Relaxed structures: Fm-3m CaSe(100) on Fd-3m C(110)

3 cells of CaSe(100) on 6 of C(110), with [011] along [1-1-2]; the film is strained by +4.1% and −1.8% in the plane and −0.3% along its normal. The learned potential PET-MAD placed the film on the substrate, for up to three pairs of terminations. DFT then relaxed up to 6 Å on each side of the interface, with the rest of the substrate held and the rest of the film rigid, and the same atoms of each slab alone.

The interface (132 C, 21 Ca, 12 H and 21 Se atoms), relaxed in r2SCAN+rVV10:
186
Lattice="2.5165 3.5588 0 -10.0658 7.1176 0 0 0 48" pbc="T T F"
H -0.001 1.197 7.133
H -3.775 3.25 7.134
H -1.259 3.25 7.134
H 1.258 3.25 7.134
H -5.034 4.755 7.133
H -2.518 4.755 7.133
H -0.001 4.755 7.133
H -8.808 6.809 7.134
H -6.292 6.809 7.134
H -3.775 6.809 7.134
H -7.551 8.314 7.133
H -5.034 8.314 7.133
C -2.517 1.797 8.045
C 0 1.797 8.045
C -1.258 2.65 8.045
C 1.258 2.65 8.045
C -7.55 5.356 8.045
C -5.033 5.356 8.045
C -2.517 5.356 8.045
C -6.291 6.209 8.045
C -3.775 6.209 8.045
C -1.258 6.209 8.045
C -7.55 8.915 8.045
C -6.291 9.768 8.045
C 0 0.886 9.274
C -3.775 3.561 9.273
C -1.259 3.561 9.273
C 1.258 3.561 9.273
C -5.033 4.444 9.274
C -2.517 4.444 9.274
C 0 4.444 9.274
C -8.808 7.12 9.273
C -6.292 7.12 9.273
C -3.775 7.12 9.273
C -7.55 8.003 9.274
C -5.033 8.003 9.274
C 0 1.778 10.53
C -1.259 2.669 10.529
C 1.258 2.669 10.529
C -5.033 5.337 10.53
C -2.516 5.337 10.53
C 0 5.337 10.53
C -6.292 6.227 10.529
C -3.775 6.227 10.529
C -1.259 6.227 10.529
C -7.549 8.896 10.53
C -5.033 8.896 10.53
C -6.292 9.786 10.529
C 0 0.89 11.784
C -3.775 3.559 11.784
C -1.258 3.559 11.784
C 1.258 3.559 11.784
C -5.033 4.449 11.784
C -2.517 4.449 11.784
C 0 4.449 11.784
C -8.808 7.118 11.784
C -6.291 7.118 11.784
C -3.775 7.118 11.784
C -7.549 8.007 11.784
C -5.033 8.007 11.784
C -2.516 1.779 13.042
C 0 1.779 13.042
C -3.775 2.669 13.042
C -1.258 2.669 13.042
C 1.258 2.669 13.042
C -7.549 5.338 13.042
C -5.033 5.338 13.042
C -2.517 5.338 13.042
C -8.808 6.228 13.042
C -6.291 6.228 13.042
C -3.775 6.228 13.042
C -7.549 8.897 13.042
C 0 0.89 14.3
C -3.775 3.559 14.3
C -1.258 3.559 14.3
C 1.258 3.559 14.3
C -5.033 4.449 14.3
C -2.517 4.449 14.3
C 0 4.449 14.3
C -8.808 7.118 14.3
C -6.291 7.118 14.3
C -3.775 7.118 14.3
C -7.549 8.007 14.3
C -5.033 8.007 14.3
C -2.516 1.779 15.559
C 0 1.779 15.559
C -3.775 2.669 15.559
C -1.258 2.669 15.559
C 1.258 2.669 15.559
C -7.549 5.338 15.559
C -5.033 5.338 15.559
C -2.517 5.338 15.559
C -8.808 6.228 15.559
C -6.291 6.228 15.559
C -3.775 6.228 15.559
C -7.549 8.897 15.559
C 0 0.89 16.817
C -3.775 3.559 16.817
C -1.258 3.559 16.817
C 1.258 3.559 16.817
C -5.033 4.449 16.817
C -2.517 4.449 16.817
C 0 4.449 16.817
C -8.808 7.118 16.817
C -6.291 7.118 16.817
C -3.775 7.118 16.817
C -7.549 8.007 16.817
C -5.033 8.007 16.817
C -0.008 1.776 18.069
C -1.262 2.658 18.076
C 1.256 2.66 18.086
C -7.544 5.349 18.074
C -5.032 5.346 18.075
C -2.515 5.338 18.068
C -0.003 5.331 18.069
C -8.806 6.23 18.079
C -6.29 6.235 18.072
C -3.773 6.23 18.072
C -1.258 6.223 18.067
C -7.549 8.901 18.071
C -5.03 4.437 19.35
C 0.001 0.858 19.363
C -3.777 3.593 19.352
C -1.258 3.56 19.355
C 1.258 3.55 19.363
C -2.513 4.403 19.358
C -0.005 4.387 19.361
C -8.801 7.142 19.351
C -6.288 7.172 19.361
C -3.766 7.162 19.364
C -7.551 8.015 19.35
C -5.025 7.994 19.368
C -2.539 1.871 20.408
C -2.525 5.44 20.402
C -7.534 5.471 20.435
C -6.274 6.146 20.432
C -3.767 6.121 20.413
C -1.256 6.121 20.411
C -0.041 1.856 20.459
C -1.273 2.567 20.512
C -5.026 5.422 20.496
C -7.513 8.958 20.513
C -6.282 9.727 20.549
C 1.257 2.593 20.621
Se 1.256 3.382 22.523
Ca -8.184 7.272 22.826
Ca -1.79 2.729 23.068
Ca -4.961 4.935 23.141
Se -5.346 7.871 23.143
Se -2.077 5.546 23.434
Se -8.374 7.327 25.954
Ca -5.394 7.892 26.048
Se -1.559 2.502 26.053
Ca 1.325 3.131 26.131
Se -5.001 4.94 26.146
Ca -2.057 5.526 26.181
Ca -1.621 2.552 29.034
Se 1.315 3.145 29.034
Ca -4.976 4.924 29.034
Se -2.04 5.517 29.034
Ca -8.331 7.297 29.034
Se -5.395 7.89 29.034
Se -1.621 2.552 31.986
Ca 1.315 3.145 31.986
Se -4.976 4.924 31.986
Ca -2.04 5.517 31.986
Se -8.331 7.297 31.986
Ca -5.395 7.89 31.986
Ca -1.621 2.552 34.938
Se 1.315 3.145 34.938
Ca -4.976 4.924 34.938
Se -2.04 5.517 34.938
Ca -8.331 7.297 34.938
Se -5.395 7.89 34.938
Se -1.623 2.554 37.862
Ca 1.317 3.148 37.906
Se -4.978 4.926 37.862
Ca -2.038 5.52 37.906
Se -8.333 7.299 37.862
Ca -5.394 7.893 37.906
Ca -1.621 2.555 40.744
Ca -4.976 4.927 40.744
Ca -8.332 7.3 40.744
Se 1.314 3.148 40.857
Se -2.042 5.521 40.857
Se -5.397 7.893 40.857

The strained slab of Fm-3m CaSe(100) alone (21 Ca and 21 Se atoms), relaxed in r2SCAN+rVV10:
42
Lattice="2.5165 3.5588 0 -10.0658 7.1176 0 0 0 32" pbc="T T F"
Se 1.357 3.2 7.128
Se -1.998 5.572 7.13
Se -5.354 7.945 7.13
Ca -1.577 2.606 7.243
Ca -4.933 4.979 7.245
Ca -8.288 7.351 7.242
Se -1.578 2.604 10.122
Ca 1.359 3.197 10.082
Se -4.934 4.977 10.124
Ca -1.996 5.57 10.081
Se -8.289 7.35 10.124
Ca -5.351 7.942 10.082
Ca -1.576 2.603 13.049
Se 1.36 3.196 13.049
Ca -4.931 4.976 13.049
Se -1.995 5.569 13.049
Ca -8.287 7.348 13.049
Se -5.351 7.941 13.049
Se -1.576 2.603 16.001
Ca 1.36 3.196 16.001
Se -4.931 4.976 16.001
Ca -1.995 5.569 16.001
Se -8.287 7.348 16.001
Ca -5.351 7.941 16.001
Ca -1.576 2.603 18.953
Se 1.36 3.196 18.953
Ca -4.931 4.976 18.953
Se -1.995 5.569 18.953
Ca -8.287 7.348 18.953
Se -5.351 7.941 18.953
Se -1.578 2.605 21.877
Ca 1.361 3.199 21.921
Se -4.934 4.977 21.877
Ca -1.994 5.572 21.921
Se -8.289 7.35 21.877
Ca -5.349 7.944 21.921
Ca -1.576 2.606 24.759
Ca -4.932 4.979 24.759
Ca -8.287 7.351 24.759
Se 1.358 3.199 24.872
Se -1.997 5.572 24.872
Se -5.352 7.944 24.872
